Relaxed structures from a DFT study of these cases:
- H2 adsorbed on amorphous SiO2 with 4.1 OH per nm², carrying the product of O-H* + Ru(EtCp)(dmpd) → O-Ru(EtCp)* + Hdmpd
- the reaction Ru(EtCp)* + H2 → RuH(EtCp)* + H* (with that H on an atom that held the fragment) on amorphous SiO2 with 4.1 OH per nm², carrying the product of O-H* + Ru(EtCp)(dmpd) → O-Ru(EtCp)* + Hdmpd
- the reaction Ru(EtCp)* + H2 → RuH* + EtCpH on amorphous SiO2 with 4.1 OH per nm², carrying the product of O-H* + Ru(EtCp)(dmpd) → O-Ru(EtCp)* + Hdmpd

They can include metastable forms and reference structures, such as a clean host or a free molecule. Learned potentials proposed many of the starting structures, and made any amorphous part.

A slab (C7H20O60RuSi29), relaxed in r2SCAN+rVV10 with the first 34 atoms held:
117
Lattice="12.0481 0 0 -0.1842 12.0409 0 0 0 27.5" pbc="T T F"
H 6.495 8.504 6
H 1.397 2.37 6.221
H 5.891 4.253 6.189
H 11.44 11.547 6.236
O 0.269 11.59 6.618
O 0.771 2.226 6.933
O 8.161 3.645 7.092
H 10.634 4.226 7.212
Si 6.606 3.958 7.436
Si 6.571 8.685 7.449
Si 0.771 0.764 7.654
O 7.192 10.182 7.744
H 2.94 4.14 7.884
Si 9.444 3.98 8.027
O 5.941 2.668 8.148
O 7.549 7.546 8.092
O 5.076 8.57 8.086
O 2.237 0.405 8.21
O 6.488 5.182 8.481
O 9.145 0.083 8.704
O 11.695 0.874 8.784
O 9.067 5.368 8.81
O 3.884 10.753 8.875
O 9.703 2.679 8.951
Si 7.654 6.183 8.968
Si 7.948 10.878 9
Si 3.326 0.06 9.346
Si 10.2 1.178 9.301
Si 4.285 9.267 9.312
O 8.806 9.659 9.647
O 2.968 8.441 9.835
O 6.863 11.426 10.101
O 5.329 9.28 10.562
O 2.308 11.819 10.685
Si 3.022 4.296 9.324
O 3.032 5.892 9.446
O 4.469 1.164 9.66
Si 5.363 2.512 9.663
O 4.385 3.745 9.996
O 1.809 3.59 10.135
O 7.336 6.416 10.543
Si 2.848 7.015 10.561
O 6.533 2.617 10.792
O 10.347 1.095 10.904
O 1.398 6.764 11.243
Si 9.195 9.473 11.217
O 11.733 3.28 11.525
O 10.674 10.014 11.505
Si 1.3 3.309 11.649
O 4.127 7.024 11.575
O 9.013 7.957 11.718
Si 7.101 11.475 11.716
O 9.042 3.181 11.759
Si 10.457 2.372 11.903
Si 4.959 8.398 11.903
Si 7.614 2.428 11.983
Si 7.67 7.082 11.979
Si 2 0.279 12.136
O 7.954 0.855 12.055
O 8.164 10.343 12.095
O 1.952 1.915 12.201
O 0.321 11.797 12.362
O 6.399 7.983 12.484
O 1.705 4.566 12.621
Si 1.166 6.111 12.717
O 5.861 11.306 12.744
Si 11.403 10.6 12.821
O 3.971 9.246 12.856
O 7.952 6.07 13.196
H 4.458 4.423 13.329
O 11.706 6.106 13.316
O 2.746 11.613 13.266
O 10.73 1.871 13.405
O 0.196 9.346 13.396
O 7.112 2.785 13.483
O 1.938 7.19 13.669
O 10.357 11.275 13.879
Si 3.357 10.268 13.953
H 4.935 6.882 14.343
C 4.31 4.722 14.358
Si 1.138 8.444 14.363
Si 5.959 11.282 14.402
Si 10.3 0.737 14.474
H 3.927 1.989 14.454
Si 7.357 1.874 14.825
Si 8.206 6.388 14.79
O 6.204 0.767 14.929
O 8.771 1.09 14.861
H 2.314 2.492 14.905
C 4.577 6.028 14.896
Si 11.318 6.422 14.893
O 9.767 6.781 14.947
O 2.272 9.477 14.877
H 7.319 9.516 14.91
O 4.552 10.693 14.937
O 7.223 10.486 14.964
O 7.391 7.76 15.219
C 3.355 2.464 15.255
C 3.819 3.874 15.411
O 0.138 7.717 15.412
H 11.425 4.304 15.664
O 7.793 5.175 15.728
O 11.269 0.991 15.751
Ru 5.812 4.596 15.792
O 11.756 5.187 15.843
H 6.705 7.579 15.869
O 7.218 2.865 16.118
H 7.885 3.614 16.095
H 3.145 0.602 16.33
C 4.308 5.974 16.296
H 11.283 0.344 16.458
C 3.441 1.632 16.527
C 3.851 4.645 16.608
H 4.462 1.618 16.914
H 4.416 6.785 17.003
H 2.782 2.026 17.303
H 3.597 4.288 17.594

A slab (C7H22O60RuSi29), relaxed in r2SCAN+rVV10 with the first 34 atoms held:
119
Lattice="12.0481 0 0 -0.1842 12.0409 0 0 0 27.5" pbc="T T F"
H 6.495 8.504 6
H 1.397 2.37 6.221
H 5.891 4.253 6.189
H 11.44 11.547 6.236
O 0.269 11.59 6.618
O 0.771 2.226 6.933
O 8.161 3.645 7.092
H 10.634 4.226 7.212
Si 6.606 3.958 7.436
Si 6.571 8.685 7.449
Si 0.771 0.764 7.654
O 7.192 10.182 7.744
H 2.94 4.14 7.884
Si 9.444 3.98 8.027
O 5.941 2.668 8.148
O 7.549 7.546 8.092
O 5.076 8.57 8.086
O 2.237 0.405 8.21
O 6.488 5.182 8.481
O 9.145 0.083 8.704
O 11.695 0.874 8.784
O 9.067 5.368 8.81
O 3.884 10.753 8.875
O 9.703 2.679 8.951
Si 7.654 6.183 8.968
Si 7.948 10.878 9
Si 3.326 0.06 9.346
Si 10.2 1.178 9.301
Si 4.285 9.267 9.312
O 8.806 9.659 9.647
O 2.968 8.441 9.835
O 6.863 11.426 10.101
O 5.329 9.28 10.562
O 2.308 11.819 10.685
Si 3.03 4.295 9.326
O 3.034 5.891 9.446
O 4.468 1.166 9.661
Si 5.367 2.51 9.663
O 4.397 3.749 9.995
O 1.826 3.583 10.145
O 7.341 6.413 10.546
Si 2.846 7.015 10.56
O 6.543 2.609 10.786
O 10.357 1.094 10.903
O 1.393 6.764 11.236
Si 9.188 9.475 11.219
O 11.75 3.273 11.527
O 10.661 10.031 11.505
O 4.122 7.028 11.575
O 9.056 3.183 11.736
Si 1.316 3.309 11.66
O 9.018 7.958 11.723
Si 7.098 11.478 11.715
Si 10.468 2.373 11.899
Si 4.959 8.397 11.906
O 7.973 0.849 12.044
Si 7.634 2.423 11.968
Si 7.674 7.083 11.981
Si 1.999 0.282 12.135
O 8.145 10.331 12.098
O 1.971 1.918 12.223
O 0.314 11.816 12.355
O 6.399 7.975 12.482
O 1.707 4.573 12.626
Si 1.155 6.112 12.709
O 5.848 11.332 12.734
Si 11.394 10.621 12.817
O 3.979 9.245 12.868
H 5.458 4.922 13.025
O 7.955 6.069 13.198
O 11.691 6.103 13.303
O 2.736 11.605 13.264
O 10.723 1.882 13.408
O 0.187 9.368 13.391
O 7.14 2.791 13.463
O 1.914 7.2 13.662
C 4.847 4.845 13.91
O 10.349 11.29 13.878
H 4.38 2.665 14.001
Si 3.351 10.265 13.959
C 4.247 3.654 14.415
Si 1.114 8.452 14.355
Si 5.943 11.318 14.394
Si 10.288 0.751 14.477
H 4.756 6.954 14.703
Si 7.359 1.904 14.826
C 4.473 5.916 14.797
Si 8.17 6.358 14.803
H 7.335 9.561 14.81
O 6.189 0.802 14.915
O 8.759 1.089 14.864
Si 11.332 6.379 14.894
O 2.263 9.469 14.877
O 4.541 10.717 14.936
O 9.761 6.585 15.025
O 7.209 10.518 14.95
O 7.442 7.803 15.151
H 3.251 1.15 15.436
O 0.097 7.721 15.39
C 3.487 3.954 15.584
O 11.262 1.003 15.752
H 11.497 4.304 15.75
O 7.609 5.241 15.77
O 11.9 5.173 15.819
C 3.644 5.366 15.819
H 1.63 3.006 15.86
Ru 5.58 4.495 15.893
H 7.743 3.785 16.006
H 7.016 7.784 16.013
O 7.225 2.902 16.096
C 2.612 3.014 16.349
C 3.144 1.59 16.429
H 11.225 0.385 16.484
H 3.198 5.915 16.636
H 4.126 1.562 16.905
H 2.462 0.956 16.997
H 2.445 3.421 17.35
H 5.384 4.123 17.585
H 5.944 4.761 17.628

A slab (C7H22O60RuSi29), relaxed in r2SCAN+rVV10 with the first 34 atoms held:
119
Lattice="12.0481 0 0 -0.1842 12.0409 0 0 0 27.5" pbc="T T F"
H 6.495 8.504 6
H 1.397 2.37 6.221
H 5.891 4.253 6.189
H 11.44 11.547 6.236
O 0.269 11.59 6.618
O 0.771 2.226 6.933
O 8.161 3.645 7.092
H 10.634 4.226 7.212
Si 6.606 3.958 7.436
Si 6.571 8.685 7.449
Si 0.771 0.764 7.654
O 7.192 10.182 7.744
H 2.94 4.14 7.884
Si 9.444 3.98 8.027
O 5.941 2.668 8.148
O 7.549 7.546 8.092
O 5.076 8.57 8.086
O 2.237 0.405 8.21
O 6.488 5.182 8.481
O 9.145 0.083 8.704
O 11.695 0.874 8.784
O 9.067 5.368 8.81
O 3.884 10.753 8.875
O 9.703 2.679 8.951
Si 7.654 6.183 8.968
Si 7.948 10.878 9
Si 3.326 0.06 9.346
Si 10.2 1.178 9.301
Si 4.285 9.267 9.312
O 8.806 9.659 9.647
O 2.968 8.441 9.835
O 6.863 11.426 10.101
O 5.329 9.28 10.562
O 2.308 11.819 10.685
Si 3.032 4.295 9.325
O 3.039 5.891 9.444
O 4.468 1.165 9.661
Si 5.367 2.51 9.664
O 4.398 3.748 9.995
O 1.825 3.583 10.141
O 7.342 6.414 10.546
Si 2.847 7.014 10.557
O 6.541 2.607 10.789
O 10.357 1.093 10.903
O 1.39 6.761 11.226
Si 9.185 9.477 11.219
O 11.75 3.271 11.524
O 10.657 10.038 11.505
O 4.12 7.029 11.575
O 9.057 3.183 11.729
Si 1.317 3.309 11.655
O 9.02 7.96 11.722
Si 7.095 11.479 11.715
Si 10.468 2.373 11.897
Si 4.959 8.397 11.907
O 7.974 0.848 12.045
Si 7.637 2.422 11.968
Si 7.678 7.083 11.981
Si 1.997 0.282 12.135
O 8.138 10.328 12.099
O 1.971 1.919 12.22
O 0.31 11.82 12.353
O 6.398 7.97 12.483
O 1.705 4.574 12.621
Si 1.149 6.112 12.699
O 5.842 11.336 12.732
Si 11.388 10.628 12.818
O 3.98 9.245 12.87
H 5.508 5.015 12.996
O 7.967 6.066 13.193
O 11.682 6.098 13.289
O 2.728 11.603 13.266
O 10.717 1.887 13.409
O 0.176 9.373 13.395
O 7.153 2.792 13.465
O 1.902 7.202 13.653
H 4.495 2.666 13.812
C 4.861 4.867 13.844
O 10.344 11.298 13.878
Si 3.344 10.263 13.96
C 4.306 3.629 14.265
Si 1.102 8.45 14.352
Si 5.933 11.322 14.391
Si 10.282 0.757 14.479
H 4.632 6.929 14.737
Si 7.355 1.904 14.83
C 4.407 5.873 14.772
Si 8.173 6.34 14.802
H 7.343 9.571 14.786
O 6.181 0.806 14.913
O 8.754 1.086 14.873
Si 11.343 6.351 14.888
O 2.256 9.463 14.874
O 7.201 10.522 14.947
O 4.533 10.721 14.936
O 9.769 6.501 15.051
O 7.49 7.809 15.141
C 3.493 3.826 15.421
O 0.083 7.71 15.38
H 1.727 2.682 15.455
H 11.596 4.268 15.704
C 3.567 5.23 15.732
O 11.259 1.013 15.753
Ru 5.54 4.46 15.842
O 7.559 5.241 15.757
O 11.964 5.151 15.789
H 3.156 1.812 15.969
H 7.716 3.793 16.01
H 7.071 7.813 16.006
C 2.643 2.775 16.056
O 7.213 2.9 16.1
H 11.156 0.454 16.524
H 3.07 5.72 16.557
C 2.263 3.05 17.503
H 5.299 4.105 17.526
H 1.702 3.981 17.593
H 5.86 4.744 17.576
H 1.637 2.246 17.892
H 3.151 3.119 18.134

A slab (C7H20O60RuSi29), relaxed in r2SCAN+rVV10 with the first 34 atoms held:
117
Lattice="12.0481 0 0 -0.1842 12.0409 0 0 0 27.5" pbc="T T F"
H 6.495 8.504 6
H 1.397 2.37 6.221
H 5.891 4.253 6.189
H 11.44 11.547 6.236
O 0.269 11.59 6.618
O 0.771 2.226 6.933
O 8.161 3.645 7.092
H 10.634 4.226 7.212
Si 6.606 3.958 7.436
Si 6.571 8.685 7.449
Si 0.771 0.764 7.654
O 7.192 10.182 7.744
H 2.94 4.14 7.884
Si 9.444 3.98 8.027
O 5.941 2.668 8.148
O 7.549 7.546 8.092
O 5.076 8.57 8.086
O 2.237 0.405 8.21
O 6.488 5.182 8.481
O 9.145 0.083 8.704
O 11.695 0.874 8.784
O 9.067 5.368 8.81
O 3.884 10.753 8.875
O 9.703 2.679 8.951
Si 7.654 6.183 8.968
Si 7.948 10.878 9
Si 3.326 0.06 9.346
Si 10.2 1.178 9.301
Si 4.285 9.267 9.312
O 8.806 9.659 9.647
O 2.968 8.441 9.835
O 6.863 11.426 10.101
O 5.329 9.28 10.562
O 2.308 11.819 10.685
Si 3.005 4.288 9.327
O 2.991 5.883 9.461
O 4.47 1.168 9.663
Si 5.363 2.519 9.674
O 4.38 3.753 9.992
O 1.802 3.557 10.132
O 7.323 6.43 10.533
Si 2.84 7.019 10.568
O 10.313 1.068 10.904
O 6.502 2.638 10.85
Si 9.214 9.473 11.207
O 1.395 6.793 11.268
O 11.717 3.233 11.521
O 10.707 9.987 11.465
Si 1.283 3.287 11.646
O 4.137 7.019 11.558
O 9.014 7.963 11.711
Si 7.099 11.454 11.717
O 9.032 3.157 11.777
Si 10.441 2.333 11.914
Si 4.958 8.396 11.902
Si 7.599 2.429 12.032
Si 7.669 7.092 11.966
Si 2.006 0.272 12.139
O 7.893 0.85 12.098
O 8.213 10.371 12.088
O 1.953 1.907 12.216
O 0.328 11.784 12.345
O 6.401 7.99 12.486
O 1.657 4.56 12.6
H 4.549 4.671 12.676
Si 1.143 6.105 12.722
O 5.867 11.212 12.739
O 3.941 9.224 12.846
Si 11.445 10.552 12.783
O 7.967 6.048 13.143
O 11.676 6.122 13.305
O 0.258 9.298 13.316
O 2.748 11.604 13.272
O 10.715 1.81 13.406
O 7.205 2.758 13.592
C 4.381 4.636 13.744
O 1.935 7.138 13.71
O 10.413 11.189 13.873
Si 3.343 10.246 13.954
H 3.827 2.49 14.121
H 4.801 6.747 14.362
Si 1.139 8.417 14.357
Si 5.973 11.173 14.397
Si 10.363 0.647 14.472
C 4.004 3.483 14.506
C 4.541 5.738 14.642
Si 8.184 6.285 14.757
O 6.261 0.656 14.915
O 8.832 0.929 14.897
Si 7.44 1.735 14.885
Si 11.283 6.431 14.883
H 7.252 9.354 14.94
O 2.258 9.46 14.881
O 4.546 10.643 14.937
O 9.725 6.755 14.952
O 7.207 10.33 14.953
Ru 5.895 4.216 15.122
O 7.303 7.601 15.24
O 0.092 7.739 15.391
O 7.806 4.993 15.579
O 11.361 0.914 15.722
H 11.377 4.332 15.698
O 11.75 5.205 15.832
C 3.969 3.851 15.886
H 6.638 7.373 15.895
C 4.302 5.255 15.976
O 7.271 2.695 16.187
H 7.857 3.506 16.196
H 11.431 0.247 16.405
H 3.922 1.908 16.703
H 4.322 5.842 16.883
C 3.658 2.923 17.014
H 2.571 2.928 17.163
H 5.442 3.285 18.184
C 4.36 3.27 18.321
H 4.047 4.246 18.696
H 4.125 2.531 19.088

A slab (C7H20O60RuSi29), relaxed in r2SCAN+rVV10 with the first 34 atoms held:
117
Lattice="12.0481 0 0 -0.1842 12.0409 0 0 0 27.5" pbc="T T F"
H 6.495 8.504 6
H 1.397 2.37 6.221
H 5.891 4.253 6.189
H 11.44 11.547 6.236
O 0.269 11.59 6.618
O 0.771 2.226 6.933
O 8.161 3.645 7.092
H 10.634 4.226 7.212
Si 6.606 3.958 7.436
Si 6.571 8.685 7.449
Si 0.771 0.764 7.654
O 7.192 10.182 7.744
H 2.94 4.14 7.884
Si 9.444 3.98 8.027
O 5.941 2.668 8.148
O 7.549 7.546 8.092
O 5.076 8.57 8.086
O 2.237 0.405 8.21
O 6.488 5.182 8.481
O 9.145 0.083 8.704
O 11.695 0.874 8.784
O 9.067 5.368 8.81
O 3.884 10.753 8.875
O 9.703 2.679 8.951
Si 7.654 6.183 8.968
Si 7.948 10.878 9
Si 3.326 0.06 9.346
Si 10.2 1.178 9.301
Si 4.285 9.267 9.312
O 8.806 9.659 9.647
O 2.968 8.441 9.835
O 6.863 11.426 10.101
O 5.329 9.28 10.562
O 2.308 11.819 10.685
Si 3.023 4.293 9.326
O 3.023 5.889 9.45
O 4.468 1.166 9.66
Si 5.364 2.512 9.664
O 4.393 3.75 9.995
O 1.819 3.576 10.14
O 7.337 6.413 10.544
Si 2.842 7.017 10.56
O 6.534 2.614 10.794
O 10.35 1.09 10.903
O 1.389 6.773 11.24
Si 9.193 9.472 11.217
O 11.741 3.269 11.525
O 10.671 10.018 11.503
O 4.122 7.027 11.571
O 9.05 3.179 11.74
Si 1.308 3.307 11.655
O 9.014 7.956 11.718
Si 7.1 11.472 11.715
Si 10.461 2.368 11.9
Si 4.958 8.397 11.904
Si 7.626 2.424 11.975
Si 7.672 7.079 11.98
Si 2.002 0.28 12.137
O 7.96 0.849 12.052
O 8.159 10.336 12.095
O 1.963 1.917 12.219
O 0.32 11.804 12.359
O 6.395 7.973 12.484
O 1.697 4.575 12.615
Si 1.153 6.116 12.711
O 5.856 11.307 12.739
Si 11.401 10.607 12.817
H 4.958 4.87 12.914
O 3.973 9.243 12.861
O 7.96 6.064 13.194
O 11.69 6.112 13.308
O 2.744 11.611 13.268
O 10.717 1.874 13.407
O 0.193 9.354 13.393
O 7.147 2.784 13.481
O 1.922 7.193 13.666
C 4.575 4.836 13.925
O 10.355 11.277 13.877
Si 3.354 10.266 13.958
H 4.062 2.668 14.199
Si 1.126 8.447 14.361
Si 5.954 11.287 14.397
Si 10.3 0.737 14.477
C 4.082 3.669 14.604
H 4.706 6.979 14.595
Si 7.364 1.871 14.825
C 4.463 5.951 14.822
Si 8.187 6.38 14.795
O 6.197 0.775 14.913
O 8.772 1.079 14.877
Si 11.316 6.411 14.892
O 2.268 9.472 14.878
H 7.331 9.528 14.9
O 4.55 10.695 14.938
O 9.757 6.726 14.982
O 7.222 10.496 14.959
O 7.406 7.777 15.205
O 0.119 7.72 15.405
H 11.482 4.291 15.636
Ru 5.762 4.492 15.59
O 11.278 0.991 15.747
O 7.708 5.189 15.727
H 2.791 1.361 15.794
O 11.798 5.177 15.825
H 6.644 7.602 15.766
C 3.688 4.039 15.922
O 7.21 2.859 16.118
H 7.851 3.63 16.122
C 3.949 5.449 16.058
H 11.305 0.338 16.447
H 4.337 1.418 16.641
C 3.28 1.672 16.721
C 3.087 3.161 16.971
H 2.015 3.394 17.026
H 3.774 6.026 16.956
H 2.848 1.086 17.533
H 3.504 3.44 17.945

A slab (C7H20O60RuSi29), relaxed in r2SCAN+rVV10 with the first 34 atoms held:
117
Lattice="12.0481 0 0 -0.1842 12.0409 0 0 0 27.5" pbc="T T F"
H 6.495 8.504 6
H 1.397 2.37 6.221
H 5.891 4.253 6.189
H 11.44 11.547 6.236
O 0.269 11.59 6.618
O 0.771 2.226 6.933
O 8.161 3.645 7.092
H 10.634 4.226 7.212
Si 6.606 3.958 7.436
Si 6.571 8.685 7.449
Si 0.771 0.764 7.654
O 7.192 10.182 7.744
H 2.94 4.14 7.884
Si 9.444 3.98 8.027
O 5.941 2.668 8.148
O 7.549 7.546 8.092
O 5.076 8.57 8.086
O 2.237 0.405 8.21
O 6.488 5.182 8.481
O 9.145 0.083 8.704
O 11.695 0.874 8.784
O 9.067 5.368 8.81
O 3.884 10.753 8.875
O 9.703 2.679 8.951
Si 7.654 6.183 8.968
Si 7.948 10.878 9
Si 3.326 0.06 9.346
Si 10.2 1.178 9.301
Si 4.285 9.267 9.312
O 8.806 9.659 9.647
O 2.968 8.441 9.835
O 6.863 11.426 10.101
O 5.329 9.28 10.562
O 2.308 11.819 10.685
Si 3.024 4.293 9.326
O 3.023 5.889 9.45
O 4.467 1.166 9.66
Si 5.364 2.512 9.664
O 4.393 3.75 9.995
O 1.819 3.577 10.14
O 7.337 6.413 10.544
Si 2.842 7.017 10.561
O 6.534 2.614 10.794
O 10.35 1.09 10.903
O 1.389 6.773 11.24
Si 9.193 9.472 11.217
O 11.741 3.269 11.525
O 10.67 10.019 11.503
O 4.122 7.027 11.572
O 9.05 3.179 11.739
Si 1.308 3.307 11.655
O 9.014 7.957 11.718
Si 7.1 11.472 11.715
Si 10.461 2.368 11.9
Si 4.958 8.397 11.904
Si 7.627 2.424 11.975
Si 7.672 7.079 11.98
Si 2.002 0.28 12.137
O 7.96 0.849 12.052
O 8.158 10.336 12.095
O 1.963 1.917 12.219
O 0.319 11.805 12.359
O 6.395 7.973 12.484
O 1.697 4.575 12.616
Si 1.152 6.116 12.711
O 5.855 11.307 12.738
Si 11.401 10.607 12.817
H 4.957 4.877 12.917
O 3.973 9.244 12.862
O 7.961 6.065 13.194
O 11.69 6.112 13.308
O 2.744 11.611 13.268
O 10.716 1.875 13.407
O 0.193 9.355 13.393
O 7.147 2.784 13.481
O 1.922 7.194 13.666
C 4.574 4.84 13.927
O 10.355 11.277 13.877
Si 3.354 10.266 13.958
H 4.062 2.671 14.194
Si 1.126 8.447 14.361
Si 5.954 11.287 14.397
Si 10.3 0.738 14.477
C 4.081 3.672 14.603
H 4.703 6.982 14.603
Si 7.364 1.871 14.825
C 4.461 5.953 14.828
Si 8.187 6.38 14.795
O 6.197 0.775 14.913
O 8.772 1.079 14.878
Si 11.317 6.41 14.892
O 2.268 9.472 14.878
H 7.331 9.528 14.899
O 4.55 10.695 14.938
O 9.758 6.722 14.984
O 7.221 10.497 14.958
O 7.408 7.778 15.205
O 0.118 7.721 15.405
H 11.49 4.29 15.635
Ru 5.76 4.492 15.592
O 11.279 0.991 15.746
O 7.706 5.19 15.728
H 2.718 1.386 15.766
O 11.803 5.178 15.824
H 6.648 7.604 15.769
C 3.685 4.037 15.921
O 7.209 2.859 16.118
H 7.849 3.631 16.122
C 3.946 5.446 16.061
H 11.307 0.339 16.447
H 4.285 1.39 16.577
C 3.235 1.667 16.686
C 3.082 3.156 16.967
H 2.018 3.412 17.045
H 3.769 6.021 16.96
H 2.81 1.076 17.497
H 3.523 3.407 17.937

A slab (C7H22O60RuSi29), relaxed in r2SCAN+rVV10 with the first 34 atoms held:
119
Lattice="12.0481 0 0 -0.1842 12.0409 0 0 0 27.5" pbc="T T F"
H 6.495 8.504 6
H 1.397 2.37 6.221
H 5.891 4.253 6.189
H 11.44 11.547 6.236
O 0.269 11.59 6.618
O 0.771 2.226 6.933
O 8.161 3.645 7.092
H 10.634 4.226 7.212
Si 6.606 3.958 7.436
Si 6.571 8.685 7.449
Si 0.771 0.764 7.654
O 7.192 10.182 7.744
H 2.94 4.14 7.884
Si 9.444 3.98 8.027
O 5.941 2.668 8.148
O 7.549 7.546 8.092
O 5.076 8.57 8.086
O 2.237 0.405 8.21
O 6.488 5.182 8.481
O 9.145 0.083 8.704
O 11.695 0.874 8.784
O 9.067 5.368 8.81
O 3.884 10.753 8.875
O 9.703 2.679 8.951
Si 7.654 6.183 8.968
Si 7.948 10.878 9
Si 3.326 0.06 9.346
Si 10.2 1.178 9.301
Si 4.285 9.267 9.312
O 8.806 9.659 9.647
O 2.968 8.441 9.835
O 6.863 11.426 10.101
O 5.329 9.28 10.562
O 2.308 11.819 10.685
Si 3.011 4.291 9.331
O 3.001 5.887 9.462
O 4.471 1.166 9.663
Si 5.367 2.516 9.673
O 4.384 3.749 9.989
O 1.806 3.578 10.153
O 7.309 6.431 10.53
Si 2.847 7.019 10.572
O 6.519 2.628 10.829
O 10.331 1.077 10.903
Si 9.215 9.476 11.209
O 1.408 6.782 11.286
O 10.704 9.99 11.49
O 11.73 3.243 11.556
O 4.139 7.027 11.568
Si 1.297 3.299 11.669
O 9.009 7.96 11.703
Si 7.104 11.457 11.715
O 9.042 3.157 11.78
Si 10.45 2.334 11.927
Si 7.651 7.109 11.948
Si 4.951 8.409 11.908
Si 7.605 2.428 12.024
Si 2.013 0.277 12.141
O 7.909 0.848 12.087
O 8.209 10.365 12.09
O 1.962 1.911 12.228
O 0.341 11.779 12.369
O 6.398 8.009 12.489
O 1.692 4.56 12.64
O 5.87 11.211 12.734
Si 1.182 6.109 12.752
O 3.935 9.24 12.846
Si 11.432 10.567 12.811
O 7.927 6.066 13.144
O 2.761 11.623 13.277
O 10.715 1.793 13.412
O 11.721 6.112 13.364
O 0.235 9.303 13.355
O 7.165 2.778 13.552
O 1.964 7.164 13.722
H 4.983 5.984 13.755
H 4.447 3.369 13.879
O 10.408 11.221 13.895
Si 3.354 10.265 13.958
Si 1.16 8.438 14.371
Si 5.974 11.195 14.391
Si 10.312 0.672 14.511
C 4.655 5.452 14.636
C 4.372 4.074 14.694
Si 8.226 6.436 14.698
Si 7.387 1.808 14.845
O 9.712 7.058 14.815
O 6.236 0.688 14.873
O 8.783 0.999 14.903
Si 11.226 6.533 14.876
O 2.265 9.493 14.891
O 4.554 10.656 14.942
H 7.176 9.382 15.048
O 7.204 10.352 14.963
H 2.069 2.069 15.119
O 7.214 7.542 15.329
O 0.142 7.74 15.426
O 8.116 5.02 15.498
H 0.042 0.694 15.891
O 11.15 0.885 15.877
O 11.216 5.262 15.883
C 4.43 6.043 15.939
H 6.516 7.088 15.853
H 4.34 1.654 16.137
C 4.033 3.755 16.064
H -0.022 4.781 16.058
C 2.223 2.012 16.2
O 7.218 2.716 16.196
Ru 5.966 4.591 16.168
H 4.415 7.101 16.167
H 8.636 4.91 16.301
H 2.022 0.988 16.53
C 3.661 2.397 16.565
H 1.499 2.671 16.684
C 4.01 4.981 16.813
H 7.288 2.29 17.053
H 3.789 2.362 17.65
H 6.659 4.881 17.637
H 3.748 5.076 17.856

A slab (C7H22O60RuSi29), relaxed in r2SCAN+rVV10 with the first 34 atoms held:
119
Lattice="12.0481 0 0 -0.1842 12.0409 0 0 0 27.5" pbc="T T F"
H 6.495 8.504 6
H 1.397 2.37 6.221
H 5.891 4.253 6.189
H 11.44 11.547 6.236
O 0.269 11.59 6.618
O 0.771 2.226 6.933
O 8.161 3.645 7.092
H 10.634 4.226 7.212
Si 6.606 3.958 7.436
Si 6.571 8.685 7.449
Si 0.771 0.764 7.654
O 7.192 10.182 7.744
H 2.94 4.14 7.884
Si 9.444 3.98 8.027
O 5.941 2.668 8.148
O 7.549 7.546 8.092
O 5.076 8.57 8.086
O 2.237 0.405 8.21
O 6.488 5.182 8.481
O 9.145 0.083 8.704
O 11.695 0.874 8.784
O 9.067 5.368 8.81
O 3.884 10.753 8.875
O 9.703 2.679 8.951
Si 7.654 6.183 8.968
Si 7.948 10.878 9
Si 3.326 0.06 9.346
Si 10.2 1.178 9.301
Si 4.285 9.267 9.312
O 8.806 9.659 9.647
O 2.968 8.441 9.835
O 6.863 11.426 10.101
O 5.329 9.28 10.562
O 2.308 11.819 10.685
Si 3.029 4.295 9.326
O 3.033 5.891 9.447
O 4.468 1.166 9.661
Si 5.367 2.511 9.663
O 4.397 3.75 9.994
O 1.825 3.583 10.145
O 7.341 6.413 10.546
Si 2.846 7.015 10.56
O 6.542 2.61 10.786
O 10.357 1.094 10.903
O 1.393 6.764 11.237
Si 9.188 9.475 11.219
O 11.75 3.273 11.527
O 10.662 10.03 11.504
O 4.123 7.028 11.575
O 9.056 3.182 11.737
Si 1.316 3.309 11.66
O 9.018 7.958 11.722
Si 7.098 11.478 11.715
Si 10.468 2.372 11.899
Si 4.959 8.397 11.906
O 7.973 0.849 12.044
Si 7.634 2.423 11.968
Si 7.674 7.083 11.98
Si 1.999 0.282 12.135
O 8.146 10.331 12.097
O 1.971 1.919 12.223
O 0.314 11.815 12.355
O 6.399 7.976 12.482
O 1.707 4.573 12.627
Si 1.155 6.113 12.71
O 5.849 11.331 12.735
Si 11.394 10.62 12.816
O 3.979 9.245 12.868
H 5.455 4.92 13.026
O 7.954 6.069 13.198
O 11.691 6.104 13.305
O 2.736 11.605 13.264
O 10.723 1.881 13.408
O 0.189 9.367 13.39
O 7.14 2.791 13.463
O 1.915 7.199 13.664
C 4.846 4.843 13.912
O 10.35 11.288 13.878
H 4.38 2.663 14.008
Si 3.352 10.265 13.959
C 4.247 3.654 14.42
Si 1.115 8.452 14.355
Si 5.944 11.317 14.394
Si 10.289 0.75 14.476
H 4.756 6.954 14.702
Si 7.36 1.903 14.825
C 4.474 5.916 14.799
Si 8.169 6.36 14.803
H 7.334 9.559 14.818
O 6.19 0.802 14.915
O 8.76 1.088 14.864
Si 11.33 6.382 14.895
O 2.263 9.47 14.877
O 4.542 10.717 14.936
O 9.759 6.596 15.022
O 7.21 10.517 14.952
O 7.435 7.801 15.153
H 3.242 1.151 15.441
O 0.098 7.722 15.391
C 3.49 3.956 15.591
O 11.263 1.001 15.752
H 11.484 4.308 15.753
O 7.613 5.24 15.769
O 11.891 5.175 15.821
C 3.648 5.368 15.824
H 1.631 3.013 15.877
Ru 5.583 4.496 15.895
H 7.747 3.783 16.006
H 6.991 7.771 16.006
O 7.226 2.901 16.096
C 3.145 1.592 16.435
C 2.616 3.018 16.36
H 11.239 0.372 16.475
H 3.204 5.918 16.641
H 4.131 1.561 16.903
H 2.467 0.959 17.009
H 2.457 3.423 17.362
H 5.39 4.126 17.587
H 5.95 4.763 17.629
